Relaxed point defects in TlPO4 (Cmcm)

Each is one defect in a periodic cell, named by the atoms that it adds and removes. Nearby atoms may have rearranged, and its site needn't be the most stable one. Unless it was free, the lattice is the bulk crystal's, which may come from another functional.

O in place of one Tl atom (O65P16Tl15, charge -1), loosely relaxed in r2SCAN+rVV10:
96
Lattice="10.8644 0 0 5.4322 -7.9883 -7.1103 5.4322 7.9883 -7.1103" pbc="T T T"
O 11.443 0.345 -13.481
P 13.603 -0.995 -12.482
O 17.464 -0.499 -12.472
O 14.687 0.101 -12.465
P 18.915 -1.083 -12.415
O 12.139 -0.255 -12.29
O 19.904 0.082 -12.27
O 13.651 -1.78 -11.195
O 16.47 2.053 -11.173
O 19.061 -1.889 -11.104
O 11.015 2.041 -10.991
Tl 16.189 -0.002 -10.654
Tl 19.055 3.872 -10.727
Tl 10.366 0.002 -10.564
Tl 13.558 4.004 -10.634
O 16.415 -2.083 -10.173
O 10.983 -1.998 -10.19
O 13.667 1.91 -10.212
O 8.377 1.825 -10.099
O 17.447 3.848 -9.209
O 12.028 -3.868 -9.003
P 16.369 4.972 -8.953
O 9.5 -3.587 -8.947
O 14.906 -3.581 -8.9
P 10.852 -2.838 -8.927
P 16.271 -2.84 -8.853
O 14.706 0.104 -8.914
O 12.169 0.361 -8.914
P 13.509 1.134 -8.908
O 12.047 4.12 -8.861
O 9.497 4.343 -8.865
O 14.953 4.288 -8.902
P 10.844 5.12 -8.894
O 17.428 -3.893 -8.824
O 17.596 0.446 -8.833
P 8.095 1.182 -8.738
O 9.223 0.095 -8.618
O 8.446 -6.067 -7.736
O 13.83 -6.082 -7.676
O 10.996 -2.121 -7.59
O 16.386 -2.038 -7.572
O 13.646 1.911 -7.605
O 5.836 5.48 -7.571
O 10.959 5.956 -7.629
O 8.161 2.055 -7.508
Tl 13.417 -4.059 -7.198
Tl 7.799 4.191 -7.212
Tl 8.158 -4.046 -7.148
Tl 16.154 0.065 -7.117
Tl 13.557 4.051 -7.114
Tl 10.903 -0.021 -7.04
O 11.061 -5.879 -6.667
O 10.89 2.096 -6.694
O 5.49 2.159 -6.65
O 8.273 6.275 -6.679
O 8.256 -1.984 -6.633
O 13.686 -1.996 -6.63
O 13.737 6.136 -6.589
O 6.18 -6.226 -6.378
O 15.029 -4.677 -5.509
P 8.169 -1.163 -5.355
O 6.86 -0.319 -5.401
P 10.795 2.907 -5.41
O 9.486 3.749 -5.434
O 12.016 3.904 -5.426
P 10.908 -5.137 -5.347
O 9.561 -4.37 -5.338
O 6.624 -4.164 -5.319
O 12.096 -4.116 -5.343
P 13.597 -1.217 -5.324
O 12.279 -0.406 -5.27
O 9.4 -0.211 -5.324
O 14.798 -0.206 -5.334
P 5.4 2.898 -5.318
O 4.082 3.709 -5.312
O 6.611 3.898 -5.282
P 5.542 -5.251 -5.209
O 5.506 2.067 -4.06
O 10.909 2.139 -4.104
O 13.743 -2.028 -4.047
O 8.182 -1.929 -4.04
Tl 5.48 -0.036 -3.601
Tl 8.143 4.021 -3.622
Tl 13.394 4.023 -3.589
Tl 10.788 0.034 -3.412
O 2.877 1.977 -3.206
O 5.522 -2.143 -3.12
O 10.966 -2.114 -3.058
O 8.234 1.937 -3.146
O 9.203 -0.002 -1.936
O 3.935 0.11 -1.94
O 12.296 0.407 -1.887
P 2.748 1.145 -1.928
P 8.171 1.112 -1.859
O 6.748 0.459 -1.791
Tl 5.284 0.053 -0.084

O in place of one Tl atom (O65P16Tl15, charge -3), loosely relaxed in r2SCAN+rVV10:
96
Lattice="10.8644 0 0 5.4322 -7.9883 -7.1103 5.4322 7.9883 -7.1103" pbc="T T T"
O 14.938 -0.275 -12.508
P 13.594 -1.079 -12.441
O 12.46 -0.075 -12.36
P 18.979 -1.015 -12.294
O 17.654 -0.162 -12.292
O 20.112 -0.017 -12.214
O 16.255 2.14 -11.16
O 10.838 2.163 -11.175
O 13.641 -1.877 -11.12
O 18.994 -1.881 -11.026
Tl 10.91 -0.009 -10.84
Tl 8.17 -3.968 -10.678
Tl 13.559 -3.948 -10.625
Tl 16.146 0.046 -10.647
O 10.916 -2.093 -10.163
O 16.313 -2.055 -10.168
O 13.516 1.812 -10.232
O 8.063 1.976 -10.165
O 15.164 3.791 -9.22
P 16.229 4.89 -9.074
O 9.694 -3.826 -8.895
O 15.097 -3.807 -8.927
O 17.63 -3.696 -8.868
P 10.929 -2.861 -8.855
P 16.329 -2.854 -8.884
O 6.883 0.212 -8.907
O 12.284 0.195 -8.866
O 9.434 0.318 -8.913
P 13.518 1.139 -8.87
P 8.133 1.157 -8.891
O 12.231 4.331 -8.88
P 10.892 5.123 -8.859
O 12.227 -3.702 -8.788
O 14.83 0.274 -8.811
O 9.699 4.112 -8.824
O 6.769 4.321 -8.834
O 13.371 -6.176 -7.685
O 15.648 5.47 -7.722
O 7.971 -6.083 -7.646
O 10.796 -2.074 -7.56
O 16.238 -2.093 -7.568
O 8.057 1.921 -7.568
O 13.464 1.997 -7.623
O 10.812 5.916 -7.569
Tl 11.063 -7.961 -7.109
Tl 8.274 -4.019 -7.142
Tl 5.521 0.01 -7.099
Tl 10.836 0.017 -7.105
Tl 13.738 4.134 -7.132
O 5.484 6.516 -7.066
Tl 13.898 -4.187 -7.036
Tl 8.27 4.012 -7.049
O 10.753 -5.879 -6.653
O 15.888 -5.533 -6.675
O 13.509 -2.039 -6.613
O 8.092 -1.901 -6.622
O 5.326 2.116 -6.648
O 10.757 2.111 -6.632
O 8.113 6.078 -6.608
O 13.451 6.208 -6.491
P 10.907 -5.091 -5.361
O 6.8 -4.291 -5.408
O 12.262 -4.334 -5.373
O 9.716 -4.077 -5.369
P 13.549 -1.172 -5.371
O 14.877 -0.329 -5.388
O 12.338 -0.194 -5.393
O 6.757 3.708 -5.354
O 12.206 3.721 -5.395
P 5.385 -4.982 -5.327
P 8.157 -1.139 -5.306
O 9.467 -0.306 -5.271
O 6.927 -0.161 -5.31
P 5.441 2.885 -5.336
P 10.899 2.885 -5.327
O 4.236 3.866 -5.294
O 9.678 3.858 -5.273
O 4.319 -3.847 -5.075
O 5.412 2.081 -4.054
O 8.059 -1.939 -4.021
O 13.49 -1.849 -4.009
O 10.898 2.103 -4.032
Tl 8.117 -4.075 -3.644
Tl 5.374 -0.017 -3.577
Tl 2.778 -3.928 -3.51
Tl 10.941 0.01 -3.411
O 10.802 -2.182 -3.147
O 5.339 -2.115 -3.06
O 2.744 1.944 -3.119
O 8.088 1.934 -3.149
O 1.67 0.039 -1.958
O 6.887 0.104 -1.911
O 9.384 0.2 -1.907
P 8.143 1.062 -1.889
P 2.734 1.115 -1.823
O 4.125 0.397 -1.737

O in place of one Tl atom (O65P16Tl15, charge -2, atomic moments summing to 0.8 μB), loosely relaxed in r2SCAN+rVV10:
96
Lattice="10.8644 0 0 5.4322 -7.9883 -7.1103 5.4322 7.9883 -7.1103" pbc="T T T"
P 13.64 -1.102 -12.378
P 19.039 -1.081 -12.43
O 15.086 -0.514 -12.441
O 9.505 -0.375 -12.403
O 17.865 -0.026 -12.438
O 12.656 0.052 -12.248
O 10.674 2.083 -11.209
O 13.495 -1.953 -11.107
O 18.804 -1.876 -11.132
O 16.137 2.127 -11.087
Tl 10.992 -0.04 -10.835
Tl 16.41 0.033 -10.661
Tl 13.572 -4.018 -10.641
Tl 8.351 -3.877 -10.635
Tl 8.22 3.949 -10.649
O 16.196 -2.03 -10.157
O 10.726 -2.114 -10.136
O 7.953 1.896 -10.149
O 13.42 1.961 -10.132
O 15.145 -3.894 -8.971
O 6.813 -3.614 -8.906
P 16.323 -2.874 -8.905
O 12.337 0.143 -8.894
O 14.873 0.341 -8.893
O 9.477 0.354 -8.903
P 13.536 1.135 -8.862
O 9.666 4.098 -8.852
O 12.181 4.385 -8.89
P 16.243 5.023 -8.918
P 10.827 5.15 -8.873
O 9.742 -3.909 -8.793
O 12.263 -3.616 -8.81
P 10.917 -2.863 -8.816
O 6.94 0.119 -8.813
P 8.143 1.129 -8.842
O 15.075 4.03 -8.824
O 17.613 4.354 -8.838
O 7.897 -6.128 -7.729
O 13.303 -6.108 -7.695
O 16.178 -2.154 -7.562
O 8.071 1.943 -7.56
O 10.701 5.915 -7.567
O 10.778 -2.063 -7.533
O 13.454 1.892 -7.54
O 16.037 5.795 -7.486
O 16.596 7.047 -7.505
Tl 11.034 -7.963 -7.127
Tl 8.203 -4.102 -7.106
Tl 13.925 -4.142 -7.056
Tl 16.26 -0.06 -7.099
Tl 10.873 0.025 -7.104
Tl 8.272 4.047 -7.061
Tl 13.503 4 -7.069
O 15.902 -5.51 -6.706
O 5.331 2.061 -6.717
O 10.614 -5.927 -6.569
O 8.073 -1.972 -6.625
O 13.49 -2.031 -6.641
O 10.773 2.122 -6.622
O 7.965 6.115 -6.573
O 13.405 6.107 -6.611
O 12.253 -4.45 -5.355
O 6.937 -0.16 -5.381
O 12.348 -0.203 -5.375
P 5.421 2.86 -5.426
O 6.746 3.663 -5.403
O 4.23 3.877 -5.431
P 10.862 -5.117 -5.307
P 5.376 -5.018 -5.328
O 6.824 -4.406 -5.322
O 9.723 -4.043 -5.306
P 8.153 -1.161 -5.342
P 13.529 -1.226 -5.348
O 9.473 -0.362 -5.286
O 14.872 -0.425 -5.303
P 10.862 2.879 -5.3
O 12.185 3.682 -5.282
O 9.667 3.888 -5.294
O 4.346 -3.844 -5.078
O 5.306 2.086 -4.131
O 13.35 -1.992 -4.049
O 7.973 -1.925 -4.03
O 10.736 2.084 -4.021
Tl 8.204 -3.993 -3.57
Tl 5.541 0.018 -3.585
Tl 11.001 0.032 -3.411
O 7.92 1.878 -3.159
O 2.706 2.05 -3.186
O 5.238 -2.056 -3.047
O 10.649 -2.107 -3.018
O 1.919 -0.027 -2.189
O 9.483 0.382 -1.866
P 8.145 1.082 -1.857
P 2.819 1.171 -1.932
O 6.994 0.001 -1.837
O 4.278 0.622 -1.81

Tl in place of one O atom (O63P16Tl17, charge +1), loosely relaxed in r2SCAN+rVV10:
96
Lattice="10.8644 0 0 5.4322 -7.9883 -7.1103 5.4322 7.9883 -7.1103" pbc="T T T"
O 14.909 -0.254 -12.475
O 17.682 -0.261 -12.477
P 13.581 -1.057 -12.339
P 19.016 -1.051 -12.345
O 12.424 -0.054 -12.205
O 20.169 -0.039 -12.219
O 16.305 2.015 -11.19
O 10.873 2.336 -11.235
O 13.686 -1.856 -11.041
O 18.937 -1.846 -11.042
Tl 13.744 -3.938 -10.707
Tl 18.843 -3.929 -10.705
Tl 16.298 -0.099 -10.671
Tl 10.858 0.165 -10.637
O 10.875 -1.998 -10.296
O 8.292 1.893 -10.224
O 13.458 1.896 -10.226
O 16.309 -2.201 -10.137
O 14.994 3.911 -9.124
O 17.578 3.869 -9.123
O 9.602 -3.729 -9.042
O 12.124 -3.746 -9.044
P 10.868 -2.817 -9.035
O 9.418 0.19 -8.87
O 12.297 0.213 -8.87
O 6.873 0.274 -8.94
O 14.843 0.25 -8.946
P 8.17 1.139 -8.908
P 13.56 1.14 -8.911
P 16.298 4.719 -8.929
P 16.3 -2.877 -8.772
O 12.138 4.248 -8.797
O 9.572 4.28 -8.806
P 10.865 5.152 -8.823
O 6.679 -3.83 -8.722
O 15.048 -3.818 -8.728
O 10.878 -2.131 -7.661
O 8.075 -5.99 -7.637
O 13.664 -5.987 -7.639
O 8.169 1.905 -7.594
O 13.591 1.902 -7.596
O 10.875 5.995 -7.565
O 16.301 -2.002 -7.537
Tl 16.299 -6.21 -7.417
O 16.301 4.94 -7.405
Tl 8.448 -3.878 -7.174
Tl 13.287 -3.875 -7.177
Tl 10.854 -7.9 -7.129
Tl 10.861 -0.024 -7.114
Tl 16.282 0.094 -7.139
Tl 7.999 4 -7.103
Tl 13.72 4.001 -7.101
Tl 5.434 7.058 -7
O 10.863 -5.792 -6.699
O 8.194 -1.824 -6.676
O 13.547 -1.826 -6.665
O 10.879 2.07 -6.68
O 5.441 2.147 -6.627
O 7.926 6.128 -6.521
O 13.813 6.131 -6.525
O 6.727 -4.004 -5.484
O 14.998 -4.012 -5.478
P 5.432 -4.799 -5.356
P 10.866 2.895 -5.409
O 9.597 3.81 -5.444
O 12.121 3.832 -5.441
P 10.864 -5.121 -5.317
O 9.598 -4.205 -5.29
O 12.128 -4.199 -5.294
P 8.153 -1.092 -5.342
P 13.567 -1.095 -5.33
O 6.872 -0.22 -5.341
O 9.421 -0.172 -5.319
O 12.269 -0.223 -5.293
O 14.818 -0.178 -5.341
P 5.432 2.865 -5.272
O 4.148 3.749 -5.248
O 6.708 3.761 -5.247
O 10.873 2.173 -4.067
O 8.2 -1.894 -4.049
O 13.588 -1.9 -4.037
O 5.441 2.027 -4.012
Tl 2.83 -3.995 -3.575
Tl 8.012 -3.988 -3.576
Tl 5.415 -0.046 -3.578
Tl 10.833 -0.02 -3.581
O 5.457 -2.127 -3.075
O 2.831 2.02 -3.144
O 8.052 2.011 -3.145
O 10.897 -2.059 -2.71
O 9.429 0.386 -1.898
O 12.261 0.431 -1.908
P 2.731 1.223 -1.862
P 8.12 1.218 -1.858
O 3.945 0.262 -1.791
O 6.88 0.293 -1.787

Tl in place of one O atom (O63P16Tl17, charge +3), loosely relaxed in r2SCAN+rVV10:
96
Lattice="10.8644 0 0 5.4322 -7.9883 -7.1103 5.4322 7.9883 -7.1103" pbc="T T T"
O 20.17 0.294 -12.465
P 13.682 -1.146 -12.441
P 18.999 -0.854 -12.447
O 12.392 -0.233 -12.445
O 14.93 -0.211 -12.433
O 17.702 -0.031 -12.444
P 9.846 1.804 -12.444
O 19.177 -1.605 -11.157
O 10.692 1.913 -11.177
O 13.653 -1.908 -11.129
O 16.267 2.161 -11.114
Tl 18.981 -3.789 -10.732
Tl 16.344 0.033 -10.615
Tl 18.597 3.905 -10.608
Tl 11.316 0.012 -10.471
Tl 13.662 3.922 -10.489
O 10.933 -2.05 -10.28
O 16.363 -2.079 -10.218
O 13.406 1.834 -10.113
O 8.128 1.871 -10.107
O 12.023 -3.912 -9.053
O 9.524 -3.632 -8.999
P 10.878 -2.854 -8.994
O 17.524 -3.802 -8.914
O 14.974 -3.69 -8.864
P 16.27 -2.847 -8.905
O 9.544 0.23 -8.871
O 12.101 4.194 -8.889
O 9.552 4.291 -8.93
P 10.842 5.141 -8.887
O 6.99 0.107 -8.833
O 15.001 0.407 -8.831
P 8.227 1.066 -8.818
O 14.968 4.347 -8.757
P 16.312 5.143 -8.779
P 13.657 1.179 -8.736
O 17.469 4.099 -8.723
O 12.527 0.099 -8.635
O 7.971 -6.167 -7.667
O 13.61 -6.098 -7.679
O 11.023 -2.141 -7.662
O 16.369 -2.024 -7.617
O 10.936 5.893 -7.562
O 8.194 1.829 -7.499
O 13.638 2.046 -7.515
O 16.368 5.96 -7.502
Tl 8.189 -4.071 -7.287
Tl 13.163 -4.076 -7.176
Tl 10.875 -0.038 -7.068
Tl 5.532 0.117 -7.098
Tl 8.238 3.959 -7.096
Tl 13.528 4.195 -7.049
O 10.841 -5.841 -6.666
O 8.235 6.098 -6.656
O 5.289 -6.057 -6.58
O 13.84 -2.142 -6.585
O 8.241 -2.032 -6.644
O 10.97 2.069 -6.628
O 5.426 2.183 -6.635
O 13.732 6.371 -6.619
P 10.678 -5.111 -5.339
O 14.263 -5.047 -5.334
O 9.221 -4.501 -5.341
O 11.73 -3.966 -5.342
Tl 5.506 -3.205 -5.332
P 13.682 -1.287 -5.323
P 8.214 -1.246 -5.341
O 12.353 -0.486 -5.345
O 6.888 -0.426 -5.336
O 9.429 -0.281 -5.34
O 14.916 -0.338 -5.319
P 10.922 2.848 -5.33
P 5.446 2.982 -5.341
O 9.646 3.736 -5.331
O 6.748 3.842 -5.342
O 4.197 3.93 -5.343
O 12.146 3.85 -5.327
O 13.802 -2.122 -4.044
O 8.245 -2.037 -4.041
O 10.963 2.062 -4.034
O 5.42 2.192 -4.041
Tl 10.884 -0.05 -3.614
Tl 5.576 0.137 -3.552
Tl 8.226 3.939 -3.576
O 8.172 1.806 -3.175
O 2.778 2.051 -3.153
O 5.494 -2.007 -3.054
O 10.995 -2.149 -3.014
O 1.674 0.09 -2.047
P 2.8 1.175 -1.939
O 7 0.106 -1.795
O 9.556 0.228 -1.802
O 4.146 0.41 -1.838
P 8.239 1.062 -1.843
Tl 0.463 0.036 -0.206
Tl 5.455 0.013 -0.036

Tl in place of one O atom (O63P16Tl17, charge +2, atomic moments summing to 0.8 μB), loosely relaxed in r2SCAN+rVV10:
96
Lattice="10.8644 0 0 5.4322 -7.9883 -7.1103 5.4322 7.9883 -7.1103" pbc="T T T"
O 20.178 0.289 -12.46
P 13.673 -1.135 -12.441
P 19.007 -0.861 -12.442
O 12.378 -0.236 -12.442
O 14.917 -0.198 -12.437
O 17.704 -0.043 -12.425
P 9.87 1.798 -12.443
O 10.703 1.919 -11.172
O 16.257 2.159 -11.168
O 13.663 -1.895 -11.123
O 19.191 -1.609 -11.15
Tl 18.976 -3.788 -10.745
Tl 16.326 0.035 -10.623
Tl 13.494 3.887 -10.567
Tl 18.609 3.916 -10.602
Tl 11.373 0.034 -10.443
O 10.934 -2.031 -10.253
O 16.366 -2.092 -10.217
O 13.357 1.636 -10.102
O 8.135 1.868 -10.128
O 12.064 -3.885 -9.046
O 9.557 -3.679 -9.035
P 10.887 -2.86 -8.985
O 17.558 -3.789 -8.892
O 15.006 -3.708 -8.858
P 16.292 -2.845 -8.893
O 9.544 0.22 -8.892
O 9.498 4.314 -8.899
O 6.985 0.122 -8.85
O 15.003 0.299 -8.812
P 8.234 1.062 -8.838
O 12.024 4.156 -8.751
O 14.948 4.305 -8.795
P 10.809 5.136 -8.819
P 16.27 5.116 -8.813
P 13.652 1.067 -8.711
O 17.452 4.093 -8.746
O 12.529 -0.02 -8.535
O 7.965 -6.157 -7.692
O 13.613 -6.104 -7.672
O 10.96 -2.184 -7.628
O 16.368 -2.024 -7.613
O 8.22 1.829 -7.523
O 13.675 1.973 -7.518
O 10.862 5.924 -7.511
O 16.326 5.941 -7.535
Tl 8.24 -4.03 -7.286
Tl 13.236 -4.057 -7.186
Tl 10.859 -0.048 -7.057
Tl 5.541 0.122 -7.093
Tl 8.191 3.959 -7.09
Tl 13.551 4.149 -7.07
O 10.892 -5.843 -6.701
O 5.306 -6.072 -6.582
O 13.807 -2.092 -6.61
O 8.174 -1.968 -6.616
O 10.988 2.083 -6.637
O 5.459 2.199 -6.634
O 8.21 6.099 -6.648
O 13.72 6.361 -6.613
P 10.718 -5.088 -5.385
O 9.299 -4.431 -5.433
O 11.802 -3.973 -5.363
O 9.434 -0.205 -5.375
O 14.301 -5.038 -5.338
Tl 5.54 -3.186 -5.29
P 13.681 -1.271 -5.324
P 8.195 -1.157 -5.326
O 12.361 -0.465 -5.318
O 6.898 -0.275 -5.345
O 14.918 -0.32 -5.314
P 10.928 2.855 -5.338
P 5.452 2.983 -5.332
O 9.635 3.725 -5.338
O 4.192 3.911 -5.339
O 6.741 3.87 -5.328
O 12.141 3.868 -5.334
O 13.811 -2.122 -4.06
O 8.231 -1.88 -4.009
O 10.978 2.07 -4.041
O 5.453 2.191 -4.035
Tl 10.842 -0.059 -3.621
Tl 5.553 0.109 -3.557
Tl 8.24 3.953 -3.58
O 8.215 1.821 -3.166
O 2.796 2.051 -3.173
O 10.971 -2.161 -3.038
O 5.504 -2.035 -2.996
O 1.652 0.104 -2.077
P 2.789 1.178 -1.956
O 4.124 0.393 -1.853
O 6.992 0.129 -1.814
O 9.55 0.216 -1.794
P 8.243 1.064 -1.843
Tl 0.468 0.004 -0.21
Tl 5.463 0.03 -0.041

P in place of one O atom (O63P17Tl16, charge +1), loosely relaxed in r2SCAN+rVV10:
96
Lattice="10.8644 0 0 5.4322 -7.9883 -7.1103 5.4322 7.9883 -7.1103" pbc="T T T"
O 20.227 -0.084 -12.614
P 13.593 -1.11 -12.486
P 19.014 -1.094 -12.547
O 12.267 -0.283 -12.486
O 17.677 -0.294 -12.487
O 14.811 -0.111 -12.491
O 16.475 2.129 -11.271
O 13.687 -1.858 -11.165
O 19.203 -1.804 -11.203
O 10.849 1.994 -10.945
Tl 18.987 -3.908 -10.708
Tl 10.689 -0.122 -10.705
Tl 16.194 0.051 -10.651
Tl 13.564 3.828 -10.65
Tl 18.528 3.893 -10.653
O 11.017 -2.154 -10.261
O 16.443 -2.065 -10.213
O 13.912 1.727 -10.154
O 8.184 1.874 -10.129
O 12.067 -3.923 -8.936
O 17.506 -3.892 -8.939
O 9.533 -3.62 -8.914
O 14.971 -3.621 -8.903
P 10.899 -2.883 -8.926
P 16.319 -2.847 -8.914
O 9.298 0.058 -8.867
O 12.252 0.296 -8.915
O 9.408 4.234 -8.917
O 14.872 4.372 -8.886
P 10.79 4.867 -8.889
O 14.778 -0.082 -8.788
O 17.618 0.32 -8.845
P 13.634 0.994 -8.848
P 8.116 1.082 -8.837
O 17.367 4.071 -8.769
P 16.221 5.157 -8.831
O 11.924 3.862 -8.748
O 10.938 5.967 -7.895
O 8.274 -6.054 -7.652
O 13.727 -6.059 -7.633
O 11.052 -2.087 -7.642
O 16.497 -2.116 -7.594
O 13.738 1.802 -7.558
O 16.309 5.99 -7.581
O 8.246 1.848 -7.527
Tl 13.458 -3.982 -7.153
Tl 8.08 -3.938 -7.198
Tl 10.875 0.014 -7.154
Tl 5.511 -7.798 -7.142
Tl 16.23 -0.021 -7.063
Tl 13.497 3.913 -7.099
Tl 8.066 3.952 -7.092
O 11.011 -5.896 -6.775
O 8.268 6.079 -6.664
O 13.571 6.051 -6.693
O 13.835 -1.959 -6.575
O 5.537 2.081 -6.569
O 11.014 2.082 -6.611
O 8.316 -1.903 -6.548
O 5.769 -5.567 -6.355
P 10.814 -5.121 -5.485
O 9.403 -4.479 -5.46
O 11.873 -3.973 -5.475
O 9.435 -0.039 -5.429
O 4.113 3.756 -5.376
O 6.641 3.937 -5.353
P 8.237 -1.036 -5.283
O 12.336 -0.408 -5.304
O 6.883 -0.229 -5.331
P 10.879 2.842 -5.303
P 5.435 2.94 -5.323
O 9.551 3.655 -5.335
O 12.07 3.867 -5.3
O 14.507 -4.757 -5.245
P 13.652 -1.221 -5.25
O 4.02 -0.238 -5.186
P 5.126 -5.115 -5.039
P 6.106 -3.185 -4.693
O 13.722 -2.064 -3.987
O 10.955 2.059 -4.003
O 5.502 2.254 -3.968
O 8.348 -1.668 -3.926
Tl 10.832 -0.062 -3.601
Tl 8.132 4.022 -3.583
Tl 5.53 0.144 -3.546
O 5.531 -2.498 -3.288
O 2.816 1.955 -3.154
O 11.01 -2.144 -3.069
O 8.224 1.898 -3.136
O 4.01 0.195 -1.869
P 2.77 1.174 -1.86
O 9.469 0.211 -1.783
O 1.466 0.317 -1.819
O 6.909 0.267 -1.799
P 8.215 1.144 -1.82
Tl 5.394 -0.022 -0.019

P in place of one O atom (O63P17Tl16, charge +3), loosely relaxed in r2SCAN+rVV10:
96
Lattice="10.8644 0 0 5.4322 -7.9883 -7.1103 5.4322 7.9883 -7.1103" pbc="T T T"
Tl 16.33 0.022 -14.106
P 13.654 -1.222 -12.371
P 19.019 -1.243 -12.421
O 9.552 -0.537 -12.426
O 14.925 -0.314 -12.367
O 17.885 -0.158 -12.406
O 12.405 -0.279 -12.34
O 10.733 1.73 -12.284
O 13.665 -2.017 -11.077
O 18.89 -1.998 -11.107
O 16.295 2.073 -11.041
Tl 16.383 -0.052 -10.654
Tl 10.913 0.092 -10.682
O 10.904 -2.112 -10.243
O 13.312 1.889 -10.246
O 8.337 1.978 -10.222
O 16.165 -2.165 -10.112
O 9.641 -3.851 -8.955
O 12.18 -3.865 -8.954
P 10.88 -2.918 -8.984
O 9.461 0.186 -8.968
O 6.924 0.276 -8.953
O 14.842 0.288 -8.982
P 8.213 1.153 -8.951
O 14.974 4.112 -9.005
O 12.285 0.137 -8.887
P 13.521 1.115 -8.938
O 17.527 4.062 -8.882
O 12.054 4.224 -8.872
O 9.549 4.395 -8.911
P 16.256 4.976 -8.896
O 6.822 -3.686 -8.804
P 16.45 -2.775 -8.78
P 10.863 5.231 -8.833
O 15.254 -3.9 -8.557
P 15.744 -5.358 -7.886
O 14.141 -5.855 -7.677
O 10.971 -2.223 -7.612
O 8.235 1.868 -7.606
O 13.553 1.88 -7.623
O 7.999 -6.027 -7.488
O 16.399 -1.957 -7.527
O 16.195 5.635 -7.524
O 10.869 5.936 -7.493
Tl 8.335 -3.91 -7.098
Tl 10.774 -0.067 -7.109
Tl 16.265 0.13 -7.132
Tl 13.581 3.948 -7.146
Tl 8.19 3.956 -7.127
Tl 13.04 -3.687 -6.97
Tl 5.596 7.671 -6.992
O 8.231 -1.828 -6.674
O 13.76 -1.724 -6.652
O 5.489 2.174 -6.686
O 10.903 2.027 -6.636
O 8.133 6.046 -6.595
O 13.476 6.011 -6.634
O 11.026 -5.821 -6.546
P 5.221 -4.858 -5.729
O 6.497 -4.048 -5.504
O 14.783 -4.118 -5.382
P 5.451 2.919 -5.36
O 6.671 3.888 -5.389
O 9.451 -4.356 -5.257
P 8.12 -1.098 -5.33
P 13.605 -0.975 -5.321
O 6.799 -0.284 -5.31
O 12.204 -0.31 -5.332
O 9.356 -0.133 -5.299
O 14.745 0.087 -5.338
P 10.892 2.785 -5.324
O 4.129 3.722 -5.321
O 9.586 3.651 -5.31
O 12.124 3.738 -5.336
P 10.804 -5.119 -5.204
O 11.938 -4.026 -5.137
O 8.22 -1.935 -4.061
O 13.758 -1.763 -4.026
O 10.964 2.024 -4
O 5.603 2.147 -4.043
Tl 8.083 3.873 -3.659
Tl 7.958 -3.988 -3.567
Tl 13.559 3.88 -3.591
Tl 13.512 -3.856 -3.489
Tl 10.836 -0.065 -3.523
Tl 5.283 0.104 -3.533
O 8.423 1.842 -3.08
O 10.968 -2.129 -3.019
O 5.573 -1.911 -2.982
O 2.689 1.821 -2.993
P 8.276 1.076 -1.785
O 9.353 -0.004 -1.687
O 1.451 0.14 -1.641
O 4 0.279 -1.609
O 6.867 0.606 -1.561
P 2.684 1.115 -1.642

P in place of one O atom (O63P17Tl16, charge -1), loosely relaxed in r2SCAN+rVV10:
96
Lattice="10.8644 0 0 5.4322 -7.9883 -7.1103 5.4322 7.9883 -7.1103" pbc="T T T"
P 13.56 -1.155 -12.444
P 18.993 -1.161 -12.442
O 12.227 -0.355 -12.445
O 17.683 -0.334 -12.445
O 20.217 -0.173 -12.44
O 14.749 -0.138 -12.444
O 10.981 2.025 -11.153
O 13.65 -1.928 -11.138
O 19.096 -1.937 -11.135
O 16.506 2.086 -11.141
Tl 10.815 -0.071 -10.653
Tl 16.207 0.021 -10.67
Tl 18.822 3.989 -10.634
O 16.334 -2.093 -10.321
O 10.921 -2.18 -10.225
O 8.312 1.93 -10.152
O 13.747 1.882 -10.138
O 17.39 -3.928 -9.04
P 16.262 -2.861 -9.005
O 14.888 4.365 -8.973
O 11.976 -3.991 -8.937
O 14.888 -3.584 -8.909
P 10.834 -2.914 -8.894
O 9.346 0.088 -8.913
O 14.781 0.059 -8.852
O 12.245 0.315 -8.862
O 6.815 0.353 -8.907
P 8.164 1.114 -8.883
P 13.594 1.098 -8.861
O 9.458 4.41 -8.868
P 16.267 5.078 -8.887
O 9.453 -3.624 -8.808
O 17.412 4.004 -8.846
P 10.832 5.132 -8.77
O 11.96 4.064 -8.734
O 16.497 -2.047 -7.738
O 8.315 -6.114 -7.63
O 13.736 -6.069 -7.617
O 11.11 -2.111 -7.634
O 8.291 1.859 -7.56
O 16.356 5.812 -7.556
O 13.726 1.85 -7.538
O 10.905 5.9 -7.454
Tl 10.773 -7.963 -7.112
Tl 13.385 -4.007 -7.148
Tl 8.004 -3.938 -7.078
Tl 10.751 -0.041 -7.1
Tl 16.263 0.002 -7.11
Tl 8.086 3.951 -7.1
Tl 13.505 3.951 -7.113
Tl 16.239 7.918 -7.124
O 5.543 -5.962 -6.633
O 11.069 -5.903 -6.629
O 13.819 -1.969 -6.628
O 8.508 -1.578 -6.644
O 5.553 2.103 -6.64
O 11.048 2.069 -6.641
O 8.216 6.056 -6.636
O 13.667 6.05 -6.637
P 5.221 -5.237 -5.337
P 10.871 -5.123 -5.33
O 14.632 -4.706 -5.335
O 9.534 -4.396 -5.33
O 12.003 -4.035 -5.333
P 6.326 -3.39 -5.348
P 13.631 -1.178 -5.336
P 8.283 -0.865 -5.329
O 12.261 -0.463 -5.337
O 6.851 -0.209 -5.335
O 14.795 -0.127 -5.338
O 9.383 0.277 -5.323
P 10.891 2.831 -5.335
P 5.433 2.867 -5.332
O 9.529 3.587 -5.335
O 4.094 3.651 -5.332
O 6.628 3.887 -5.333
O 12.051 3.887 -5.34
O 13.823 -1.96 -4.039
O 8.491 -1.585 -4.015
O 5.555 2.103 -4.025
O 11.053 2.081 -4.023
Tl 7.996 -3.942 -3.588
Tl 5.393 0 -3.563
Tl 10.764 -0.031 -3.563
Tl 13.493 3.95 -3.56
Tl 8.088 3.953 -3.572
O 2.864 1.855 -3.12
O 8.29 1.865 -3.102
O 11.109 -2.105 -3.035
O 5.637 -2.045 -2.925
O 3.915 0.054 -1.819
O 9.343 0.087 -1.758
O 1.382 0.314 -1.805
O 6.81 0.353 -1.766
P 2.732 1.097 -1.802
P 8.16 1.113 -1.784
